Relaxed structures: Ibam SiS2(010) on P-3m1 MgAl2C2(0001)

3 cells of SiS2(010) on 10 of MgAl2C2(0001), with [100] along [1-100]; the film is strained by +4.5% and +1.6% in the plane and −4.5% along its normal. The learned potential PET-MAD placed the film on the substrate, for up to three pairs of terminations. DFT then relaxed up to 6 Å on each side of the interface, with the rest of the substrate held and the rest of the film rigid, and the same atoms of each slab alone.

The interface (80 Al, 80 C, 40 Mg, 48 S and 24 Si atoms), relaxed in r2SCAN+rVV10:
272
Lattice="0 5.8304 0 -16.8311 0 0 0 0 53.76" pbc="T T F"
Al -15.149 0.975 6.884
Al -11.782 0.975 6.884
Al -8.416 0.975 6.884
Al -5.05 0.975 6.884
Al -1.684 0.975 6.884
Al -13.466 3.891 6.884
Al -10.099 3.891 6.884
Al -6.733 3.891 6.884
Al -3.367 3.891 6.884
Al -0.001 3.891 6.884
C -13.465 1.946 7.316
C -10.099 1.946 7.316
C -6.733 1.946 7.316
C -3.367 1.946 7.316
C 0 1.946 7.316
C -15.148 4.861 7.316
C -11.782 4.861 7.316
C -8.416 4.861 7.316
C -5.05 4.861 7.316
C -1.683 4.861 7.316
Mg -13.464 0.004 8.901
Mg -10.098 0.004 8.901
Mg -6.731 0.004 8.901
Mg -3.365 0.004 8.901
Mg 0.001 0.004 8.901
Mg -15.147 2.919 8.901
Mg -11.781 2.919 8.901
Mg -8.415 2.919 8.901
Mg -5.048 2.919 8.901
Mg -1.682 2.919 8.901
C -15.147 0.973 10.457
C -11.781 0.973 10.457
C -8.415 0.973 10.457
C -5.049 0.973 10.457
C -1.682 0.973 10.457
C -13.464 3.888 10.457
C -10.098 3.888 10.457
C -6.732 3.888 10.457
C -3.365 3.888 10.457
C 0.001 3.888 10.457
Al -13.466 1.945 10.918
Al -10.099 1.945 10.918
Al -6.733 1.945 10.918
Al -3.367 1.945 10.918
Al -0.001 1.945 10.918
Al -15.149 4.86 10.918
Al -11.782 4.86 10.918
Al -8.416 4.86 10.918
Al -5.05 4.86 10.918
Al -1.684 4.86 10.918
Al -15.148 0.972 12.65
Al -11.782 0.972 12.65
Al -8.416 0.972 12.65
Al -5.049 0.972 12.65
Al -1.683 0.972 12.65
Al -13.465 3.887 12.65
Al -10.099 3.887 12.65
Al -6.732 3.887 12.65
Al -3.366 3.887 12.65
Al 0 3.887 12.65
C -13.465 1.944 13.114
C -10.099 1.944 13.114
C -6.732 1.944 13.114
C -3.366 1.944 13.114
C 0 1.944 13.114
C -15.148 4.859 13.114
C -11.782 4.859 13.114
C -8.416 4.859 13.114
C -5.049 4.859 13.114
C -1.683 4.859 13.114
Mg -13.465 0 14.668
Mg -10.099 0 14.668
Mg -6.732 0 14.668
Mg -3.366 0 14.668
Mg 0 0 14.668
Mg -15.148 2.915 14.668
Mg -11.782 2.915 14.668
Mg -8.416 2.915 14.668
Mg -5.049 2.915 14.668
Mg -1.683 2.915 14.668
C -15.148 0.972 16.222
C -11.782 0.972 16.222
C -8.416 0.972 16.222
C -5.049 0.972 16.222
C -1.683 0.972 16.222
C -13.465 3.887 16.222
C -10.099 3.887 16.222
C -6.732 3.887 16.222
C -3.366 3.887 16.222
C 0 3.887 16.222
Al -13.465 1.944 16.686
Al -10.099 1.944 16.686
Al -6.732 1.944 16.686
Al -3.366 1.944 16.686
Al 0 1.944 16.686
Al -15.148 4.859 16.686
Al -11.782 4.859 16.686
Al -8.416 4.859 16.686
Al -5.049 4.859 16.686
Al -1.683 4.859 16.686
Al -15.148 0.972 18.41
Al -11.782 0.972 18.41
Al -8.416 0.972 18.41
Al -5.049 0.972 18.41
Al -1.683 0.972 18.41
Al -13.465 3.887 18.41
Al -10.099 3.887 18.41
Al -6.732 3.887 18.41
Al -3.366 3.887 18.41
Al 0 3.887 18.41
C -13.465 1.944 18.875
C -10.099 1.944 18.875
C -6.732 1.944 18.875
C -3.366 1.944 18.875
C 0 1.944 18.875
C -15.148 4.859 18.875
C -11.782 4.859 18.875
C -8.416 4.859 18.875
C -5.049 4.859 18.875
C -1.683 4.859 18.875
Mg -13.465 0 20.428
Mg -10.099 0 20.428
Mg -6.732 0 20.428
Mg -3.366 0 20.428
Mg 0 0 20.428
Mg -15.148 2.915 20.428
Mg -11.782 2.915 20.428
Mg -8.416 2.915 20.428
Mg -5.049 2.915 20.428
Mg -1.683 2.915 20.428
C -15.148 0.972 21.982
C -11.782 0.972 21.982
C -8.416 0.972 21.982
C -5.049 0.972 21.982
C -1.683 0.972 21.982
C -13.465 3.887 21.982
C -10.099 3.887 21.982
C -6.732 3.887 21.982
C -3.366 3.887 21.982
C 0 3.887 21.982
Al -13.465 1.944 22.446
Al -10.099 1.944 22.446
Al -6.732 1.944 22.446
Al -3.366 1.944 22.446
Al 0 1.944 22.446
Al -15.148 4.859 22.446
Al -11.782 4.859 22.446
Al -8.416 4.859 22.446
Al -5.049 4.859 22.446
Al -1.683 4.859 22.446
Al -15.148 0.973 24.176
Al -11.782 0.971 24.174
Al -8.416 0.973 24.175
Al -5.05 0.97 24.172
Al -1.683 0.97 24.172
Al -13.466 3.886 24.177
Al -10.097 3.886 24.177
Al -6.733 3.889 24.176
Al -3.366 3.885 24.174
Al 0 3.889 24.176
C -13.465 1.943 24.637
C -10.099 1.943 24.637
C -6.732 1.945 24.636
C -3.366 1.942 24.633
C -0.001 1.945 24.637
C -15.148 4.86 24.64
C -11.782 4.857 24.637
C -8.416 4.86 24.639
C -5.048 4.858 24.636
C -1.684 4.857 24.636
Mg -13.463 0.002 26.194
Mg -10.101 0.002 26.193
Mg -6.734 0.01 26.2
Mg -3.366 0.004 26.186
Mg 0.002 0.009 26.2
Mg -15.159 2.911 26.207
Mg -11.781 2.911 26.193
Mg -8.404 2.91 26.206
Mg -5.055 2.902 26.193
Mg -1.679 2.902 26.193
C -15.153 0.977 27.773
C -11.781 0.967 27.752
C -8.41 0.976 27.77
C -5.049 0.965 27.752
C -1.684 0.965 27.753
C -16.828 3.886 27.787
C -13.465 3.886 27.792
C -10.099 3.885 27.791
C -6.736 3.885 27.787
C -3.366 3.875 27.781
Al -13.465 1.939 28.192
Al -10.098 1.939 28.19
Al -6.726 1.938 28.221
Al -3.367 1.93 28.183
Al -0.007 1.938 28.22
Al -15.148 4.864 28.206
Al -11.782 4.86 28.194
Al -8.416 4.864 28.203
Al -5.052 4.855 28.181
Al -1.681 4.855 28.182
S -3.407 0.019 31.084
S -6.32 2.21 31.198
S -0.498 2.216 31.217
S -11.833 2.128 31.371
S -14.633 5.553 31.378
S -9.025 5.56 31.36
Si -4.812 1.111 32.269
Si -2.008 1.112 32.277
Si -16.032 0.975 32.398
Si -7.624 0.978 32.383
Si -13.227 0.926 32.46
Si -10.428 0.93 32.45
S -3.414 2.33 33.341
S -6.123 5.698 33.42
S -0.705 5.695 33.432
S -14.634 2.131 33.529
S -9.019 2.137 33.515
S -11.822 5.563 33.541
S -11.828 2.726 35.817
S -6.218 2.726 35.817
S -0.607 2.726 35.817
S -14.632 5.097 35.826
S -9.022 5.097 35.826
S -3.412 5.097 35.826
Si -16.035 3.906 36.916
Si -13.23 3.909 36.916
Si -10.425 3.906 36.916
Si -7.62 3.909 36.916
Si -4.814 3.906 36.916
Si -2.009 3.909 36.916
S -14.632 2.718 38.004
S -9.022 2.718 38.004
S -3.412 2.718 38.004
S -11.826 5.089 38.013
S -6.216 5.089 38.013
S -0.606 5.089 38.013
S -14.633 5.642 40.35
S -9.023 5.642 40.35
S -3.413 5.642 40.35
S -11.827 2.182 40.359
S -6.217 2.182 40.359
S -0.607 2.182 40.359
Si -16.035 0.994 41.45
Si -13.23 0.991 41.449
Si -10.425 0.994 41.45
Si -7.62 0.991 41.449
Si -4.814 0.994 41.45
Si -2.009 0.991 41.449
S -14.632 2.174 42.546
S -9.021 2.174 42.546
S -3.411 2.174 42.546
S -11.827 5.633 42.537
S -6.217 5.633 42.537
S -0.606 5.633 42.537
S -11.827 2.738 44.96
S -6.216 2.738 44.96
S -0.606 2.738 44.96
S -14.633 5.07 44.964
S -9.023 5.07 44.964
S -3.413 5.07 44.964
Si -16.036 3.902 46.08
Si -13.231 3.903 46.079
Si -10.426 3.902 46.08
Si -7.62 3.903 46.079
Si -4.815 3.902 46.08
Si -2.01 3.903 46.079
S -14.633 2.748 47.209
S -9.022 2.748 47.209
S -3.412 2.748 47.209
S -11.828 5.054 47.212
S -6.218 5.054 47.212
S -0.607 5.054 47.212

The strained slab of Ibam SiS2(010) alone (48 S and 24 Si atoms), relaxed in r2SCAN+rVV10:
72
Lattice="0 5.8304 0 -16.8311 0 0 0 0 30.24" pbc="T T F"
S -11.842 2.084 7.093
S -6.231 2.085 7.095
S -0.62 2.085 7.095
S -14.646 5.611 7.091
S -9.036 5.611 7.091
S -3.425 5.611 7.09
Si -16.05 0.931 8.224
Si -13.244 0.932 8.225
Si -10.44 0.931 8.223
Si -7.633 0.931 8.225
Si -4.829 0.93 8.224
Si -2.023 0.932 8.224
S -14.647 2.095 9.343
S -9.037 2.094 9.343
S -3.426 2.095 9.343
S -11.841 5.594 9.338
S -6.229 5.593 9.34
S -0.62 5.594 9.34
S -11.841 2.659 11.755
S -6.231 2.659 11.755
S -0.621 2.659 11.755
S -14.646 5.03 11.764
S -9.035 5.03 11.764
S -3.425 5.03 11.764
Si -16.048 3.839 12.854
Si -13.243 3.842 12.854
Si -10.438 3.839 12.854
Si -7.633 3.842 12.854
Si -4.828 3.839 12.854
Si -2.023 3.842 12.854
S -14.646 2.651 13.942
S -9.035 2.651 13.942
S -3.425 2.651 13.942
S -11.84 5.022 13.951
S -6.229 5.022 13.951
S -0.619 5.022 13.951
S -11.841 2.114 16.297
S -6.23 2.114 16.297
S -0.62 2.114 16.297
S -14.647 5.574 16.288
S -9.036 5.574 16.288
S -3.426 5.574 16.288
Si -16.048 0.927 17.387
Si -13.243 0.924 17.387
Si -10.438 0.927 17.387
Si -7.633 0.924 17.387
Si -4.828 0.927 17.387
Si -2.022 0.924 17.387
S -14.645 2.107 18.484
S -9.035 2.107 18.484
S -3.424 2.107 18.484
S -11.84 5.566 18.475
S -6.23 5.566 18.475
S -0.62 5.566 18.475
S -11.84 2.671 20.899
S -6.23 2.671 20.899
S -0.62 2.671 20.899
S -14.647 5.003 20.902
S -9.036 5.003 20.902
S -3.426 5.003 20.902
Si -16.049 3.835 22.018
Si -13.244 3.836 22.017
Si -10.439 3.835 22.018
Si -7.634 3.836 22.017
Si -4.829 3.835 22.018
Si -2.023 3.836 22.017
S -14.646 2.681 23.147
S -9.035 2.681 23.147
S -3.425 2.681 23.147
S -11.841 4.986 23.15
S -6.231 4.986 23.15
S -0.62 4.986 23.15
